Hexagonal FrZnBi from first principles

The starting structure is a guess, made by putting other elements into another crystal's structure, with its cell estimated from like compounds, by learned potentials and a fit to DFT's volumes.

The geometry is from r2SCAN (our DFT code, 500 eV cutoff) under symmetry constraints. Single-point runs followed with r2SCAN+SOC (our DFT code). Values from PBEsol (our DFT code) and the machine-learned potential PET-MAD-S 1.6 follow a separate relaxation.

Computing times, on virtual CPUs of a shared Intel Xeon server
Method | k-points | One run
r2SCAN (our DFT code) | 10×10×7 | 1.9 min on 1 CPU
r2SCAN (VASP) | 10×10×7 | not given
PBEsol (our DFT code) | 10×10×7 | 82 s on 1 CPU
r2SCAN+SOC (our DFT code) | 10×10×7 | 3 min on 1 CPU
HSE06 (our DFT code) | 10×10×7 | 4.7 min on 8 CPUs
PET-MAD-S 1.6 | n/a | under 1 s on 1 CPU
One run is the wall time to compute the 3-atom cell from scratch, at fixed geometry with those k-points, plus any analysis of its bands, orbitals and charges, which differs between methods.

The density of states is a broadened average over interpolated bands, and can be 20% or more from the value at the Fermi level itself.

The crystal is hexagonal, P-6m2 (No. 187), with a = 4.724 Å, c = 6.277 Å. Its sites are Zn 1d (1/3, 2/3, 1/2); Bi 1f (2/3, 1/3, 1/2); Fr 1a (0, 0, 0).

Band gap (eV): r2SCAN gives 0.00, PBEsol gives 0.00, r2SCAN+SOC gives 0.50
Formation energy (eV/atom): r2SCAN gives −0.343, PBEsol gives −0.217, PET-MAD-S 1.6 gives −0.346
Volume per atom (Å³): r2SCAN gives 40.44, PBEsol gives 38.86, PET-MAD-S 1.6 gives 40.11
Bulk modulus (GPa): PBEsol gives 22, PET-MAD-S 1.6 gives 22
Density of states at E_F (states/eV per atom): r2SCAN gives 0.07, PBEsol gives 0.07
Shear modulus (GPa): PBEsol gives 13, PET-MAD-S 1.6 gives 13
Debye temperature from elasticity (K): PBEsol gives 132, PET-MAD-S 1.6 gives 131
Highest phonon at Γ (cm⁻¹): PBEsol gives 160, PET-MAD-S 1.6 gives 166

It has no band gap in r2SCAN, and the states at the Fermi level are mainly Bi p. It has none in HSE06 either.

At 0 K, PBEsol finds no imaginary vibration at the zone centre.